Relaxed crystal structures

LaMn2Ge2 (I4/mmm), relaxed in PBE:
{"group": "I4/mmm", "cell": {"a": 4.146, "c": 11.082}, "sites": [["La", "2a", 0, 0, 0], ["Mn", "4d", 0, 0.5, 0.25], ["Ge", "4e", 0, 0, 0.3762]]}

LaCr2Ge2 (I4/mmm), relaxed in PBE:
{"group": "I4/mmm", "cell": {"a": 4.153, "c": 11.126}, "sites": [["La", "2a", 0, 0, 0], ["Cr", "4d", 0, 0.5, 0.25], ["Ge", "4e", 0, 0, 0.3806]]}

LaCrMnGe2 (P42/mmc), relaxed in PBE:
{"group": "P4_2/mmc", "cell": {"a": 4.194, "c": 10.853}, "sites": [["La", "2c", 0, 0.5, 0], ["Cr", "2e", 0, 0, 0.25], ["Mn", "2f", 0.5, 0.5, 0.25], ["Ge", "4i", 0, 0.5, 0.3787]]}

Ru2CrGe (Fm-3m), relaxed in PBE:
{"group": "Fm-3m", "cell": {"a": 6.002}, "sites": [["Cr", "4a", 0, 0, 0], ["Ge", "4b", 0.5, 0.5, 0.5], ["Ru", "8c", 0.25, 0.25, 0.25]]}

LaCr2Si2 (I4/mmm), relaxed in PBE:
{"group": "I4/mmm", "cell": {"a": 4.083, "c": 10.774}, "sites": [["La", "2a", 0, 0, 0], ["Cr", "4d", 0, 0.5, 0.25], ["Si", "4e", 0, 0, 0.3805]]}

YCr2Ge2 (I4/mmm), relaxed in PBE:
{"group": "I4/mmm", "cell": {"a": 3.988, "c": 11.039}, "sites": [["Y", "2a", 0, 0, 0], ["Cr", "4d", 0, 0.5, 0.25], ["Ge", "4e", 0, 0, 0.3854]]}

Cr2Pt4Ge (I4/mmm), relaxed in PBE:
{"group": "I4/mmm", "cell": {"a": 3.918, "c": 14.209}, "sites": [["Ge", "2a", 0, 0, 0], ["Pt", "8g", 0, 0.5, 0.1192], ["Cr", "4e", 0, 0, 0.2519]]}

CrPt3Ge (P4/nmm), relaxed in PBE:
{"group": "P4/nmm", "origin": 2, "cell": {"a": 3.943, "c": 10.34}, "sites": [["Cr", "2c", 0.25, 0.25, 0.9984], ["Pt", "4f", 0.75, 0.25, 0.1784], ["Pt", "2b", 0.75, 0.25, 0.5], ["Ge", "2c", 0.25, 0.25, 0.3442]]}

Pt2Ge (P-62m), no spin, relaxed in PBE:
{"group": "P-62m", "cell": {"a": 6.823, "c": 3.539}, "sites": [["Pt", "3f", 0.2848, 0, 0], ["Pt", "3g", 0.6232, 0, 0.5], ["Ge", "2c", "1/3", "2/3", 0], ["Ge", "1b", 0, 0, 0.5]]}

Cr2Pd4Ge (I4/mmm), relaxed in PBE:
{"group": "I4/mmm", "cell": {"a": 3.992, "c": 13.741}, "sites": [["Ge", "2a", 0, 0, 0], ["Pd", "8g", 0, 0.5, 0.1115], ["Cr", "4e", 0, 0, 0.2537]]}

CrGe (P213), relaxed in PBE:
{"group": "P2_13", "cell": {"a": 4.788}, "sites": [["Cr", "4a", 0.1372, 0.1372, 0.1372], ["Ge", "4a", 0.8451, 0.8451, 0.8451]]}
